Relaxed structures: amorphous SiO2/HfO2 with an oxide layer of 75% Pa and 25% Sc

Each slab has the added oxide between SiO2 below and HfO2 above. Learned potentials melted, quenched and relaxed it. DFT then relaxed only its middle, for up to 12 steps.

A slab (Hf24O114Pa6Sc2Si24), relaxed in r2SCAN:
170
Lattice="10.5 0 0 0 10.5 0 0 0 30" pbc="T T F"
O 8.882 0.385 5.218
O 0.942 1.291 5.311
O 3.593 0.827 5.445
O 0.524 9.231 5.44
O 6.196 0.616 5.53
O 0.556 6.672 5.672
Si 10.387 0.167 5.798
O 7.774 2.646 6.011
O 2.601 3.229 5.953
Si 7.65 1.052 6.064
Si 2.325 1.642 6.054
O 9.667 4.363 6.169
O 2.803 8.039 6.177
Si 1.197 8.036 6.293
Si 4.857 0.524 6.428
O 7.023 5.058 6.434
O 5.389 7.23 6.36
Si 0.125 5.529 6.739
Si 8.195 3.984 6.79
O 4.294 5.002 6.765
Si 5.708 5.776 7.021
Si 4.173 8.086 7.037
O 4.696 9.592 7.13
Si 2.924 4.26 7.168
O 10.269 0.291 7.408
O 1.544 5.079 7.399
O 7.701 0.554 7.616
O 2.305 1.253 7.657
O 4.858 1.587 7.686
O 9.619 6.216 7.832
O 0.794 8.129 7.89
O 8.791 8.791 8.312
Si 8.999 10.402 8.318
O 8.339 3.732 8.386
O 3.883 7.493 8.531
Si 3.509 1.893 8.564
O 3.242 3.494 8.573
O 5.988 5.991 8.609
Si 9.894 7.629 8.569
Si 4.804 6.636 9.543
O 9.175 0.242 9.869
Si 8.778 3.909 9.945
O 3.65 1.265 10.044
O 10.119 7.625 10.154
O 3.728 5.671 10.335
O 9.716 5.141 10.369
O 9.67 2.658 10.46
O 5.576 7.567 10.623
O 7.467 4.005 10.881
Si 9.336 1.232 11.114
Si 10.275 6.402 11.18
O 1.335 6.221 11.509
Si 2.903 5.97 11.724
O 7.931 1.34 11.967
Pa 4.064 0.906 12.143
O 10.384 0.705 12.21
Si 5.298 7.165 12.175
O 5.659 5.564 12.307
O 3.666 7.27 12.334
O 5.197 2.68 12.383
O 5.886 10.406 12.435
O 9.381 6.746 12.501
O 8.362 9.261 12.594
O 2.232 1.509 12.659
Pa 6.744 3.925 12.84
O 3.019 4.801 12.847
Si 7.437 0.057 12.897
O 6.169 7.927 13.233
Si 9.232 8.124 13.382
O 0.252 8.715 13.517
O 3.117 9.816 13.53
Pa 1.06 0.104 13.856
O 0.803 4.209 14.025
Si 2.421 4.33 14.264
O 7.659 0.514 14.436
O 7.229 5.396 14.412
O 8.806 3.246 14.618
O 3.13 2.924 14.65
O 4.832 1.014 14.92
O 8.612 7.834 14.868
O 5.697 3.516 14.959
Sc 6.415 7.322 15.057
O 4.209 7.59 15.108
Si 10.249 3.798 15.175
Si 4.495 2.504 15.416
Hf 4.157 9.621 15.351
O 2.658 5.212 15.601
O 10.197 0.031 15.705
O 2.286 0.266 15.825
O 6.183 9.234 15.773
O 0.487 2.639 16.046
O 9.717 5.033 16.138
Pa 7.52 4.222 16.217
O 1 7.744 16.357
Hf 2.839 7.019 16.521
Pa 7.748 10.486 16.506
Sc 9.683 7.176 16.627
O 6.953 6.324 16.842
O 6.988 2.252 16.98
O 4.265 2.69 17.033
O 3.701 8.889 17.206
Pa 0.867 0.928 17.273
O 4.379 6.013 17.576
O 8.53 8.716 17.622
O 9.155 1.099 17.833
O 5.973 0.17 18.004
Hf 3.371 4.294 18.108
O 2.003 5.923 18.189
O 7.722 4.481 18.358
O 1.875 2.797 18.481
Hf 6.081 6.132 18.647
Hf 5.811 2.14 18.729
O 9.685 6.553 18.674
O 2.238 10.354 18.681
Hf 4.494 9.572 18.913
O 5.24 4.125 18.976
O 5.705 8.014 19.094
O 10.157 9.888 19.305
O 9.808 3.012 19.651
Hf 8.982 8.269 19.66
O 4.353 1.095 19.793
Hf 9.084 4.917 19.752
Hf 9.098 1.097 19.921
O 7.253 2.25 20.136
O 3.008 4.567 20.145
Hf 1.782 6.443 20.073
O 3.115 8.217 20.112
O 7.598 6.389 20.212
Hf 1.274 3.079 20.349
Hf 1.415 9.732 20.342
O 7.777 9.906 20.294
O 0.47 7.92 20.5
O 0.503 4.978 20.582
O 0.66 1.147 20.66
O 5.153 6.296 21.309
O 5.153 9.764 21.349
O 5.133 2.873 21.532
O 8.552 4.53 21.785
Hf 4.283 1.087 21.93
O 8.618 1.164 21.93
O 2.655 2.759 21.929
Hf 4.187 4.576 21.941
O 8.609 8.065 21.85
O 2.725 6.371 21.973
Hf 4.222 8.035 21.957
O 2.702 9.944 21.964
Hf 7.107 2.832 22.224
Hf 7.106 6.335 22.224
Hf 7.107 9.832 22.227
O 6.217 1.082 22.849
O 6.218 4.583 22.842
O 0.192 2.823 22.881
O 0.191 6.328 22.883
O 6.216 8.082 22.851
O 0.191 9.826 22.892
Hf 9.629 1.08 23.597
Hf 9.631 4.581 23.584
Hf 9.629 8.081 23.593
O 3.269 1.079 23.77
Hf 1.943 2.828 23.817
O 3.271 4.582 23.769
Hf 1.944 6.329 23.819
O 3.273 8.081 23.78
Hf 1.944 9.826 23.822
O 8.415 2.83 23.943
O 8.413 6.325 23.939
O 8.412 9.826 23.95
O 0.903 1.081 24.666
O 0.904 4.576 24.657
O 0.902 8.075 24.664

A slab (Hf24O114Pa6Sc2Si24), relaxed in r2SCAN:
170
Lattice="10.5 0 0 0 10.5 0 0 0 30" pbc="T T F"
O 8.595 2.858 5.429
O 0.786 3.398 5.605
O 10.207 0.818 5.693
O 5.875 2.416 5.75
O 2.65 5.409 5.768
O 3.262 2.797 5.904
Si 10.053 2.413 6.031
O 3.583 8.041 5.977
O 1.741 9.798 5.969
O 4.184 0.282 6.189
Si 7.246 3.088 6.33
Si 2.167 3.931 6.309
Si 4.482 1.883 6.434
O 9.866 8.601 6.387
O 5.073 6.066 6.541
Si 0.245 10.005 6.503
O 7.181 4.684 6.613
Si 3.532 6.531 6.581
O 7.477 7.368 6.579
Si 3.209 9.513 6.565
Si 6.567 6.095 7.116
Si 8.673 8.107 7.411
O 10.048 2.59 7.641
O 7.49 2.323 7.739
O 2.063 4.099 7.943
O 4.572 2.184 8.024
O 2.935 6.519 8.102
O 0.291 10.341 8.094
O 3.147 9.309 8.167
O 8.343 9.506 8.206
Si 8.811 2.454 8.661
O 6.499 6.269 8.737
O 8.938 7.068 8.681
Si 2.335 5.307 9.014
Si 9.527 10.202 9.103
O 2.473 1.383 9.15
Si 2.309 10.306 9.16
Si 3.723 2.584 9.383
O 9.027 1.139 9.557
O 8.992 3.744 9.566
O 3.393 4.177 9.764
Si 7.692 6.684 9.814
O 1.297 6.022 9.934
O 9.847 9.331 10.36
O 1.818 9.572 10.439
O 4.504 1.993 10.651
O 7.256 7.923 10.753
O 7.964 5.486 10.873
Si 9.025 4.255 11.128
Si 0.95 6.139 11.52
Si 0.525 9.227 11.457
O 10.318 5.061 11.7
O 0.546 7.668 11.816
O 9.158 2.943 12.028
Si 3.886 1.727 12.155
O 2.445 2.496 12.17
O 3.566 0.14 12.298
O 2.215 5.732 12.425
O 3.467 7.966 12.427
Si 7.103 8.391 12.354
O 5.74 9.296 12.449
O 0.442 10.289 12.639
O 8.323 9.327 12.795
Si 4.225 9.31 12.957
Pa 0.525 2.139 13.133
O 5.013 2.149 13.205
Si 2.798 6.884 13.446
O 6.908 7.156 13.371
O 9.595 1.537 14.342
O 1.577 7.416 14.322
Sc 9.387 9.892 14.344
O 8.58 5.099 14.403
O 0.662 3.752 14.493
O 3.774 6.145 14.514
O 3.896 9.267 14.557
O 2.178 1.532 14.713
Si 5.546 2.416 14.729
O 7.063 2.907 14.736
Hf 7.666 6.741 15.171
O 9.214 7.971 15.164
O 4.425 3.428 15.349
O 0.662 9.803 15.518
O 5.443 1.018 15.595
Pa 2.548 4.337 15.551
Pa 8.836 3.642 15.759
Sc 0.518 7.663 15.911
Pa 2.59 10.482 15.973
O 6.463 8.432 16.108
O 8.358 10.397 16.111
O 5.974 5.922 16.238
O 0.754 5.616 16.459
Pa 4.512 7.397 16.474
O 8.394 5.607 16.88
Hf 6.287 10.321 16.897
O 9.932 1.934 17.036
O 3.183 5.725 17.122
O 2.128 8.397 17.089
O 4.393 9.512 17.123
O 2.168 3.183 17.19
Si 9.197 0.554 17.344
O 7.446 3.259 17.337
O 1.988 0.481 18.076
Hf 6.835 5.458 18.203
O 7.857 0.665 18.327
O 10.101 10.211 18.445
O 5.236 7.051 18.501
O 5.462 0.83 18.592
Pa 1.278 5.689 18.551
O 0.019 7.532 18.589
O 0.024 3.875 18.7
O 5.348 3.919 18.714
Hf 1.548 2.332 18.923
Hf 1.474 9.092 18.958
Hf 6.822 2.403 19.059
O 7.795 6.778 19.339
O 2.47 7.14 19.591
O 2.403 4.257 19.67
O 7.695 4.266 19.687
O 3.149 9.435 19.993
O 3.138 1.948 20.085
Hf 9.25 0.241 20.336
Hf 4.46 0.395 20.271
Hf 4.242 3.839 20.325
Hf 9.262 7.526 20.275
Hf 4.37 7.554 20.269
Hf 9.44 3.768 20.375
O 8.271 2.004 20.466
O 0.313 2.073 20.637
O 8.205 9.193 20.582
O 10.393 5.675 20.688
O 0.334 9.223 20.733
O 5.561 2.231 20.815
O 5.076 5.684 20.82
O 5.491 9.156 20.816
O 4.299 0.412 22.442
O 9.549 0.417 22.436
O 4.295 3.915 22.44
O 9.544 3.917 22.438
O 4.298 7.415 22.443
O 9.547 7.409 22.44
O 1.575 0.41 22.639
O 6.827 0.412 22.629
O 1.573 3.912 22.643
O 6.822 3.912 22.63
O 1.575 7.405 22.641
O 6.824 7.412 22.631
Hf 0.46 2.161 22.924
Hf 5.709 2.161 22.921
Hf 0.458 5.659 22.93
Hf 5.708 5.662 22.92
Hf 0.462 9.159 22.923
Hf 5.708 9.162 22.924
Hf 3.046 0.409 24.028
Hf 8.296 0.412 24.02
Hf 3.047 3.909 24.029
Hf 8.293 3.911 24.021
Hf 3.046 7.408 24.03
Hf 8.293 7.41 24.022
O 4.339 2.16 24.394
O 7.146 2.161 24.447
O 9.587 2.163 24.393
O 4.342 5.662 24.397
O 7.146 5.662 24.446
O 9.588 5.66 24.401
O 4.339 9.164 24.4
O 7.147 9.162 24.448
O 9.588 9.164 24.39
O 1.897 2.16 24.454
O 1.899 5.659 24.461
O 1.897 9.157 24.453

A slab (Hf24O114Pa6Sc2Si24), relaxed in r2SCAN:
170
Lattice="10.5 0 0 0 10.5 0 0 0 30" pbc="T T F"
O 2.804 2.815 5.483
O 8.186 3.61 5.465
O 5.684 2.677 5.631
O 4.209 0.537 5.694
O 9.304 6.249 5.721
O 7.726 0.898 5.849
O 0.268 4.088 5.804
O 0.856 7.983 5.906
Si 4.201 2.12 6.056
Si 7.235 2.443 6.139
Si 9.264 4.665 6.138
O 8.827 8.846 6.148
O 6.186 9.282 6.127
O 3.549 8.567 6.214
Si 1.425 3.113 6.375
Si 9.853 7.605 6.457
Si 4.667 9.713 6.515
Si 7.643 9.903 6.54
O 0.707 1.694 6.769
Si 2.077 8.446 6.89
O 1.689 9.894 7.494
O 4.124 2.274 7.662
O 8.797 4.752 7.693
O 7.365 2.613 7.761
O 1.978 3.761 7.76
Si 0.971 0.713 8.052
O 2.145 7.383 8.122
O 10.065 7.369 8.084
O 4.688 10.034 8.104
O 7.71 10.076 8.151
Si 2.926 2.761 8.629
Si 7.881 3.848 8.679
O 10.11 0.345 8.815
O 6.431 4.568 8.966
O 1.993 1.491 9.059
Si 0.854 7.152 9.087
Si 8.682 10.385 9.504
Si 4.714 9.716 9.673
O 3.788 3.446 9.8
O 8.583 3.349 10.001
Si 5.275 4.105 10.023
O 0.626 5.854 10.002
O 5.229 8.181 9.991
O 3.134 9.75 10.043
O 0.922 8.445 10.077
O 7.948 0.99 10.48
O 4.83 5.528 10.594
O 5.242 0.323 10.71
O 8.947 9.218 10.654
O 6.066 2.971 10.908
Si 2.246 8.758 10.913
Si 7.641 2.476 11.014
Si 4.619 7.049 10.999
O 3.032 7.359 11.171
Si 0.059 5.802 11.539
O 9.005 5.292 11.587
O 10.358 7.341 12.118
Si 9.215 8.559 12.149
O 0.008 1.91 12.323
O 2.123 9.603 12.282
O 0.989 4.826 12.413
O 5.29 7.107 12.444
O 7.973 3.015 12.519
Pa 4.028 0.625 12.578
O 7.802 7.902 12.6
Si 8.354 4.559 12.878
O 2.745 2.084 12.973
O 5.191 9.607 13.211
Si 6.642 7.012 13.262
O 7.112 5.449 13.418
O 9.814 9.45 13.397
Pa 0.746 2.958 13.619
O 9.499 4.53 14.021
Sc 1.319 8.99 13.996
O 5.217 1.486 14.275
O 1.348 7.182 14.584
O 7.448 0.031 14.774
O 6.247 7.486 14.771
O 3.165 10.057 14.79
Hf 0.035 5.98 15.284
Pa 5.565 9.652 15.328
O 9.707 1.896 15.415
O 1.297 4.264 15.416
O 9.045 7.452 15.405
Si 5.323 2.344 15.663
O 0.719 9.938 15.72
O 4.227 3.511 15.75
Pa 9.133 10.116 15.764
O 6.813 2.904 15.983
O 8.876 4.951 16.422
Pa 7.472 6.686 16.605
Hf 8.612 2.922 16.709
Hf 2.558 10.27 16.724
O 5.016 1.147 16.785
O 2.086 1.7 16.765
Hf 2.563 3.525 16.838
O 7.04 8.903 16.767
O 4.255 8.956 16.926
O 0.406 6.583 17.223
O 5.851 5.662 17.32
O 8.477 0.988 17.611
O 9.572 9.045 17.766
O 1.688 8.883 17.931
Si 0.32 8.053 18.026
O 1.365 4.085 18.377
O 3.916 3.613 18.63
O 8.506 6.5 18.555
O 3.407 0.121 18.739
O 9.055 3.648 18.675
O 3.446 6.965 18.947
Hf 4.582 8.773 18.938
Sc 4.891 1.598 18.964
Hf 10.347 5.301 18.978
Hf 4.913 5.507 19.138
O 6.028 10.216 19.309
O 5.99 7.405 19.434
O 6.737 2.158 19.5
O 0.265 7.297 19.479
Pa 8.059 0.185 19.616
O 6.572 5.037 20.201
O 1.311 1.933 20.272
Hf 7.929 3.52 20.336
Hf 2.426 3.605 20.27
Hf 7.719 6.895 20.317
Hf 2.265 0.234 20.456
O 1.261 5.307 20.533
Hf 2.081 7.31 20.484
O 8.471 8.812 20.555
O 1.208 9.116 20.74
O 8.969 1.73 20.773
O 3.882 1.824 20.758
O 3.859 5.16 20.845
O 9.097 5.298 20.784
O 3.748 8.84 20.782
O 2.643 3.555 22.449
O 2.648 7.061 22.448
O 2.646 0.066 22.452
O 7.897 0.06 22.453
O 7.893 3.563 22.452
O 7.896 7.059 22.454
O 5.176 0.06 22.643
O 5.171 3.558 22.646
O 10.421 3.561 22.648
O 5.174 7.061 22.649
O 10.424 7.059 22.642
O 10.423 0.06 22.65
Hf 4.057 1.808 22.936
Hf 9.309 1.809 22.936
Hf 4.061 5.309 22.932
Hf 9.307 5.31 22.937
Hf 4.061 8.811 22.934
Hf 9.31 8.809 22.937
Hf 1.395 0.059 24.038
Hf 6.645 0.059 24.036
Hf 1.395 3.558 24.036
Hf 6.642 3.558 24.036
Hf 1.396 7.058 24.031
Hf 6.646 7.059 24.039
O 2.688 1.811 24.412
O 7.937 1.812 24.407
O 2.69 5.308 24.402
O 7.939 5.311 24.412
O 2.69 8.811 24.404
O 7.94 8.809 24.41
O 0.247 1.81 24.464
O 5.495 1.809 24.462
O 0.248 5.312 24.462
O 5.497 5.309 24.461
O 0.249 8.807 24.462
O 5.498 8.813 24.464

A slab (Hf24O114Pa6Sc2Si24), relaxed in r2SCAN:
170
Lattice="10.5 0 0 0 10.5 0 0 0 29" pbc="T T F"
O 7.322 1.73 5.018
O 6.641 9.567 5.097
O 9.236 10.458 5.126
O 0.609 8.67 5.242
O 7.77 4.581 5.335
O 7.495 7.1 5.284
O 1.306 0.767 5.486
O 10.034 6.24 5.549
Si 7.697 0.242 5.57
O 2.22 6.694 5.743
O 4.83 7.526 5.685
Si 6.352 8.117 5.83
Si 0.179 10.134 5.781
Si 7.357 3.101 5.924
Si 8.454 5.959 5.926
O 3.028 2.708 5.956
O 4.219 4.967 6.046
Si 0.727 7.261 6.043
Si 3.73 6.478 6.31
O 5.844 3.1 6.542
Si 1.938 1.7 6.658
Si 4.263 3.494 6.712
O 8.655 2.882 6.853
O 7.672 0.173 7.204
O 6.643 8.289 7.412
O 0.143 10.117 7.411
O 0.671 2.4 7.459
O 8.443 6.073 7.559
O 0.541 7.594 7.644
O 2.887 0.908 7.745
O 3.634 6.554 7.907
Si 9.725 2.888 8.04
Si 7.491 9.409 8.213
O 3.903 3.24 8.305
Si 0.024 8.908 8.492
O 10.012 4.357 8.675
O 8.918 8.809 8.719
Si 3.724 1.729 8.849
O 5.207 1.155 9.004
Si 9.061 5.629 9.005
O 9.272 1.972 9.324
Si 3.432 6.595 9.471
O 6.713 9.706 9.601
O 2.074 5.787 9.8
O 0.845 9.253 9.815
O 7.795 5.356 9.967
O 10.055 6.503 9.971
O 3.225 8.136 9.976
Si 6.026 0.509 10.233
O 4.709 5.959 10.197
O 2.933 1.566 10.266
O 7.144 1.489 10.802
Si 8.683 1.985 10.847
Si 0.866 6.057 10.848
Si 1.95 8.647 10.829
O 4.926 0.245 11.412
O 8.656 3.467 11.504
Si 7.702 4.774 11.491
Si 3.375 0.671 11.551
Si 4.8 5.185 11.618
O 6.163 4.323 11.684
O 1.3 7.427 11.667
O 3.549 4.194 11.752
O 0.74 4.792 11.821
O 2.469 9.831 11.817
O 9.491 1.103 11.934
Hf 1.96 3.458 12.665
O 8.123 5.796 12.679
O 4.885 6.369 12.744
O 2.902 1.56 12.819
O 0.485 2.682 14.049
Pa 9.278 1.212 14.113
O 2.85 4.005 14.271
Si 5.141 6.53 14.336
O 0.492 10.252 14.346
O 7.545 2.678 14.44
O 4.404 9.947 14.403
O 7.75 10.256 14.373
O 10.332 6.651 14.48
Pa 2.497 0.081 14.669
Pa 8.242 6.469 14.727
O 6.064 5.26 14.839
O 6.121 7.758 14.778
O 3.602 6.526 14.943
Si 2.987 5.092 15.429
O 4.887 1.597 15.84
Pa 6.141 10.06 15.767
Pa 6.326 3.206 15.981
O 2.436 8.928 15.971
Sc 0.822 3.068 16.082
O 8.495 4.96 16.096
O 1.494 5.149 16.074
O 9 7.986 16.111
O 2.247 1.626 16.198
O 9.832 1.656 16.151
Pa 0.767 7.513 16.184
O 4.015 4.536 16.514
O 7.283 1.262 16.65
O 7.04 9.388 17.507
O 0.516 8.82 17.736
O 4.734 10.196 17.747
Hf 3.667 1.547 17.823
O 7.589 3.37 17.915
O 10.213 3.417 17.921
O 2.284 6.827 17.939
Hf 8.857 1.673 17.998
O 5.132 3.059 17.971
O 10.127 6.527 17.962
O 7.54 6.681 18.024
O 4.738 6.79 18.204
Hf 8.744 8.384 18.211
Hf 8.7 5.051 18.301
O 2.473 3.134 18.429
Hf 3.531 5.131 18.436
Sc 3.386 8.589 18.444
O 9.333 10.329 18.427
O 2.313 0.267 18.648
O 7.347 1.37 19.503
Hf 0.665 10.09 19.493
Hf 6.095 10.155 19.471
Hf 6.241 3.118 19.62
Hf 0.871 3.426 19.616
Hf 0.925 6.84 19.579
Hf 6.183 6.77 19.567
O 7.284 4.948 19.814
O 7.3 8.524 19.792
O 4.759 1.434 19.936
O 10.352 1.594 19.88
O 2.03 5.143 19.852
O 2.018 8.496 19.919
O 4.766 4.879 20.002
O 9.982 4.958 20.005
O 9.932 8.327 20.02
O 4.755 8.602 19.995
O 0.65 3.217 21.674
O 5.898 3.222 21.667
O 0.652 6.722 21.672
O 5.9 6.718 21.665
O 0.651 10.219 21.677
O 5.901 10.219 21.667
O 3.369 3.22 21.858
O 8.624 3.221 21.866
O 3.374 6.72 21.866
O 8.622 6.723 21.861
O 3.373 10.222 21.859
O 8.626 10.22 21.867
Hf 4.489 1.472 22.146
Hf 4.487 4.969 22.148
Hf 4.489 8.472 22.146
Hf 9.741 1.471 22.158
Hf 9.737 4.973 22.152
Hf 9.741 8.47 22.157
Hf 1.903 3.218 23.256
Hf 7.15 3.22 23.253
Hf 1.903 6.72 23.257
Hf 7.15 6.719 23.252
Hf 1.907 10.219 23.258
Hf 7.153 10.218 23.253
O 0.608 1.471 23.634
O 5.857 1.472 23.62
O 0.605 4.974 23.625
O 5.853 4.971 23.623
O 0.611 8.469 23.632
O 5.857 8.471 23.621
O 3.052 1.47 23.675
O 8.298 1.47 23.679
O 3.047 4.966 23.677
O 8.295 4.972 23.676
O 3.053 8.473 23.676
O 8.299 8.468 23.68

A slab (Hf24O114Pa6Sc2Si24), relaxed in r2SCAN:
170
Lattice="10.5 0 0 0 10.5 0 0 0 30" pbc="T T F"
O 9.89 1.242 5.423
O 2.17 0.05 5.464
O 4.675 0.869 5.489
O 7.197 1.579 5.666
O 4.207 8.718 5.826
O 5.341 3.475 5.944
Si 0.76 0.581 6.117
Si 3.661 10.243 6.094
Si 5.706 1.906 6.209
O 4.379 6.017 6.203
O 2.787 3.875 6.306
Si 8.631 1.666 6.417
Si 4.265 4.461 6.658
Si 4.683 7.5 6.816
O 0.191 9.733 6.823
O 1.183 1.843 7.042
O 8.65 3.185 7.006
O 0.354 4.46 6.974
O 6.298 7.531 7.078
Si 1.56 3.396 7.253
O 8.454 5.859 7.381
Si 9.352 4.511 7.61
O 8.646 0.603 7.659
O 3.704 10.429 7.719
O 5.608 1.663 7.826
Si 7.62 7.162 7.965
O 8.622 8.437 7.962
Si 9.533 9.768 7.966
O 3.813 7.754 8.172
O 4.452 4.374 8.283
Si 4.726 0.668 8.749
O 2.054 3.38 8.799
O 9.582 4.357 9.206
Si 3.578 3.426 9.372
O 7.033 6.849 9.396
O 10.339 9.769 9.382
O 3.985 1.856 9.604
Si 3.369 7.708 9.711
O 5.373 10.12 9.786
O 2.326 6.48 9.982
O 2.436 9.053 10.027
Si 0.888 9.247 10.497
O 4.612 7.426 10.696
Si 9.524 4.743 10.759
O 3.656 4.028 10.891
O 6.191 4.526 11.03
O 0.445 7.825 11.17
O 0.516 5.125 11.263
O 8.567 5.923 11.281
Si 1.364 6.471 11.28
Pa 6.539 6.628 11.36
Si 5.74 9.997 11.381
O 9.145 3.353 11.515
O 6.717 0.803 11.665
O 6.727 8.723 11.699
O 0.768 10.387 11.67
Si 4.915 4.085 11.916
O 4.552 10.03 12.467
O 2.186 6.495 12.687
Si 10.394 0.351 12.908
O 5.033 2.8 12.885
O 8.836 10.459 12.917
O 4.91 5.346 12.995
Si 7.47 0.828 13.073
Si 9.321 3.095 13.075
O 0.05 1.98 13.216
O 7.967 2.317 13.579
O 4.354 7.7 13.818
O 9.698 4.4 13.926
Si 2.834 7.11 14.001
O 7.475 5.76 14.055
O 6.419 0.414 14.277
O 0.525 10.323 14.304
Sc 4.674 9.636 14.403
O 1.917 8.254 14.65
Hf 5.197 2.163 14.71
Si 8.934 5.561 14.792
O 3.671 0.961 15.011
Pa 5.534 6.081 14.973
O 9.747 6.975 14.964
O 1.931 3.59 15.075
O 3.157 6.069 15.241
Pa 1.377 1.661 15.438
O 6.674 7.91 15.511
O 4.657 3.845 15.729
Pa 0.231 8.707 15.864
O 8.755 9.659 16.043
O 9.95 2.014 16.19
O 6.63 2.276 16.215
O 8.697 4.955 16.267
O 4.322 8.791 16.358
Sc 8.248 1.043 16.709
Pa 2.576 4.607 16.833
O 1.071 0.082 16.896
O 6.021 5.655 16.891
O 0.742 5.319 17.308
O 1.917 2.558 17.427
Pa 7.46 8.255 17.356
Hf 5.966 3.656 17.524
O 1.936 8.166 17.556
O 6.683 10.234 17.646
Si 3.572 8.447 17.708
O 9.755 8.118 17.766
Hf 9.392 4.835 18.125
O 4.087 4.177 18.299
O 4.025 7.046 18.421
O 9.19 0.626 18.508
O 7.734 3.414 18.477
O 7.886 6.305 18.514
Hf 0.658 1.371 18.651
O 5.274 2.14 18.771
O 3.869 9.714 18.808
O 10.196 3.153 19.077
Hf 0.74 7.855 19.223
Hf 5.751 0.381 19.369
O 10.217 6.157 19.581
O 7.597 8.669 19.628
O 0.805 9.925 19.611
O 2.234 1.541 19.981
O 2.421 4.813 20.14
Hf 3.568 3.274 20.154
Hf 8.567 2.74 20.282
Hf 9 10.084 20.286
O 7.376 0.971 20.399
Hf 3.814 6.491 20.374
Hf 8.453 6.692 20.398
O 2.292 7.986 20.466
Hf 2.813 10.085 20.529
O 8.501 4.686 20.652
O 4.508 0.882 20.889
O 9.983 1.299 20.894
O 4.893 4.721 20.876
O 4.878 8.089 20.94
O 9.841 8.236 20.862
O 3.513 2.934 22.505
O 8.764 2.927 22.501
O 3.506 6.443 22.509
O 8.758 6.437 22.502
O 3.504 9.94 22.506
O 8.755 9.938 22.5
O 0.792 2.935 22.694
O 6.041 2.936 22.694
O 0.784 6.437 22.701
O 6.033 6.438 22.703
O 0.782 9.938 22.7
O 6.032 9.936 22.702
Hf 4.92 1.187 22.989
Hf 10.17 1.187 22.986
Hf 4.924 4.684 22.99
Hf 10.175 4.683 22.985
Hf 4.918 8.189 22.994
Hf 10.169 8.188 22.987
Hf 2.257 2.935 24.088
Hf 7.509 2.932 24.085
Hf 2.255 6.437 24.091
Hf 7.508 6.435 24.087
Hf 2.253 9.938 24.091
Hf 7.505 9.936 24.087
O 1.106 1.19 24.515
O 3.548 1.188 24.463
O 6.358 1.188 24.515
O 8.798 1.182 24.46
O 1.112 4.684 24.514
O 3.552 4.686 24.459
O 6.364 4.683 24.515
O 8.803 4.681 24.453
O 1.106 8.188 24.514
O 3.547 8.193 24.467
O 6.359 8.186 24.517
O 8.799 8.187 24.457
